Relaxed structures: Fm-3m Au(110) on P21/c Ba3As14(010)

6 cells of Au(110) on 1 of Ba3As14(010), with [1-1-1] along [100]; the film is strained by +0.0% and −3.4% in the plane and +2.7% along its normal. The learned potential PET-MAD placed the film on the substrate, for up to three pairs of terminations. DFT then relaxed up to 6 Å on each side of the interface, with the rest of the substrate held and the rest of the film rigid, and the same atoms of each slab alone.

The strained slab of Fm-3m Au(110) alone (Au48), relaxed in r2SCAN+rVV10:
48
Lattice="6.8782 0 0 -0.0321 10.0673 0 0 0 24" pbc="T T F"
Au 3.307 1.615 6.883
Au 5.594 3.293 6.883
Au 1.003 4.971 6.883
Au 3.291 6.649 6.883
Au 5.578 8.327 6.883
Au 0.987 10.005 6.883
Au 5.602 0.776 8.221
Au 1.011 2.454 8.221
Au 3.299 4.132 8.221
Au 5.586 5.81 8.221
Au 0.995 7.488 8.221
Au 3.283 9.166 8.221
Au 3.306 1.616 9.798
Au 5.594 3.294 9.798
Au 1.003 4.972 9.798
Au 3.291 6.65 9.798
Au 5.578 8.328 9.798
Au 0.987 10.005 9.798
Au 5.602 0.778 11.242
Au 1.011 2.456 11.242
Au 3.299 4.134 11.242
Au 5.586 5.812 11.242
Au 0.995 7.489 11.242
Au 3.283 9.167 11.242
Au 3.307 1.618 12.759
Au 5.594 3.296 12.759
Au 1.003 4.973 12.759
Au 3.291 6.651 12.759
Au 5.578 8.329 12.759
Au 0.987 10.007 12.759
Au 5.602 0.779 14.231
Au 1.012 2.457 14.231
Au 3.299 4.135 14.231
Au 5.586 5.813 14.231
Au 0.996 7.49 14.231
Au 3.283 9.168 14.231
Au 3.306 1.612 15.822
Au 5.593 3.29 15.822
Au 1.002 4.968 15.822
Au 3.289 6.646 15.822
Au 5.577 8.324 15.822
Au 0.986 10.002 15.822
Au 5.602 0.772 17.163
Au 1.011 2.45 17.163
Au 3.299 4.128 17.163
Au 5.586 5.806 17.163
Au 0.995 7.484 17.163
Au 3.283 9.162 17.163
